Relaxed structures: Sr2AlNbO6

Biaxial strain was applied to Sr2AlNbO6 in the (111) plane. Positive strain is tensile. The atoms and the rest of the lattice relaxed, so that the only stress is the imposed one.

Sr2AlNbO6 (Fm-3m), +1% biaxial strain in the (111) plane, relaxed in HSE06 (VASP):
{"group": "R-3m", "cell": {"a": 5.551, "c": 13.391}, "sites": [["Al", "3a", 0, 0, 0], ["Nb", "3b", 0, 0, 0.5], ["O", "18h", 0.0042, 0.5021, 0.7489], ["Sr", "6c", 0, 0, 0.2494]]}

Sr2AlNbO6 (Fm-3m), +1% biaxial strain in the (111) plane, relaxed in PBEsol (VASP):
{"group": "R-3m", "cell": {"a": 5.548, "c": 13.379}, "sites": [["Al", "3a", 0, 0, 0], ["Nb", "3b", 0, 0, 0.5], ["O", "18h", 0.0053, 0.5026, 0.7486], ["Sr", "6c", 0, 0, 0.2494]]}

Sr2AlNbO6 (Fm-3m), +1% biaxial strain in the (111) plane, relaxed in r2SCAN (VASP):
{"group": "R-3m", "cell": {"a": 5.563, "c": 13.42}, "sites": [["Al", "3a", 0, 0, 0], ["Nb", "3b", 0, 0, 0.5], ["O", "18h", 0.0056, 0.5028, 0.7486], ["Sr", "6c", 0, 0, 0.2494]]}

Sr2AlNbO6 (Fm-3m), +2% biaxial strain in the (111) plane, relaxed in HSE06 (VASP):
{"group": "R-3m", "cell": {"a": 5.606, "c": 13.323}, "sites": [["Al", "3a", 0, 0, 0], ["Nb", "3b", 0, 0, 0.5], ["O", "18h", 0.0036, 0.5018, 0.7489], ["Sr", "6c", 0, 0, 0.2489]]}

Sr2AlNbO6 (Fm-3m), +2% biaxial strain in the (111) plane, relaxed in PBEsol (VASP):
{"group": "R-3m", "cell": {"a": 5.603, "c": 13.307}, "sites": [["Al", "3a", 0, 0, 0], ["Nb", "3b", 0, 0, 0.5], ["O", "18h", 0.0047, 0.5023, 0.7487], ["Sr", "6c", 0, 0, 0.2489]]}

Sr2AlNbO6 (Fm-3m), +2% biaxial strain in the (111) plane, relaxed in r2SCAN (VASP):
{"group": "R-3m", "cell": {"a": 5.618, "c": 13.351}, "sites": [["Al", "3a", 0, 0, 0], ["Nb", "3b", 0, 0, 0.5], ["O", "18h", 0.005, 0.5025, 0.7486], ["Sr", "6c", 0, 0, 0.2489]]}

Sr2AlNbO6 (Fm-3m), +3% biaxial strain in the (111) plane, relaxed in HSE06 (VASP):
{"group": "R-3m", "cell": {"a": 5.661, "c": 13.26}, "sites": [["Al", "3a", 0, 0, 0], ["Nb", "3b", 0, 0, 0.5], ["O", "18h", 0.0029, 0.5014, 0.749], ["Sr", "6c", 0, 0, 0.2485]]}

Sr2AlNbO6 (Fm-3m), +3% biaxial strain in the (111) plane, relaxed in PBEsol (VASP):
{"group": "R-3m", "cell": {"a": 5.658, "c": 13.238}, "sites": [["Al", "3a", 0, 0, 0], ["Nb", "3b", 0, 0, 0.5], ["O", "18h", 0.0041, 0.502, 0.7487], ["Sr", "6c", 0, 0, 0.2484]]}

Sr2AlNbO6 (Fm-3m), +3% biaxial strain in the (111) plane, relaxed in r2SCAN (VASP):
{"group": "R-3m", "cell": {"a": 5.673, "c": 13.287}, "sites": [["Al", "3a", 0, 0, 0], ["Nb", "3b", 0, 0, 0.5], ["O", "18h", 0.0044, 0.5022, 0.7487], ["Sr", "6c", 0, 0, 0.2485]]}

Sr2AlNbO6 (Fm-3m), +3% biaxial strain in the (111) plane, relaxed in LDA (Quantum ESPRESSO):
{"group": "R-3m", "cell": {"a": 5.608, "c": 13.106}, "sites": [["Al", "3a", 0, 0, 0], ["Nb", "3b", 0, 0, 0.5], ["O", "18h", 0.005, 0.5025, 0.7486], ["Sr", "6c", 0, 0, 0.2483]]}

Sr2AlNbO6 (Fm-3m), +3% biaxial strain in the (111) plane, other dimensions held, relaxed in HSE06 (VASP):
{"group": "R-3m", "cell": {"a": 5.661, "c": 13.462}, "sites": [["Al", "3a", 0, 0, 0], ["Nb", "3b", 0, 0, 0.5], ["O", "18h", 0.0025, 0.5012, 0.7492], ["Sr", "6c", 0, 0, 0.249]]}

Sr2AlNbO6 (Fm-3m), +3% biaxial strain in the (111) plane, other dimensions held, relaxed in PBEsol (VASP):
{"group": "R-3m", "cell": {"a": 5.658, "c": 13.456}, "sites": [["Al", "3a", 0, 0, 0], ["Nb", "3b", 0, 0, 0.5], ["O", "18h", 0.0037, 0.5018, 0.7489], ["Sr", "6c", 0, 0, 0.249]]}

Sr2AlNbO6 (Fm-3m), +3% biaxial strain in the (111) plane, other dimensions held, relaxed in r2SCAN (VASP):
{"group": "R-3m", "cell": {"a": 5.673, "c": 13.492}, "sites": [["Al", "3a", 0, 0, 0], ["Nb", "3b", 0, 0, 0.5], ["O", "18h", 0.004, 0.502, 0.7489], ["Sr", "6c", 0, 0, 0.249]]}
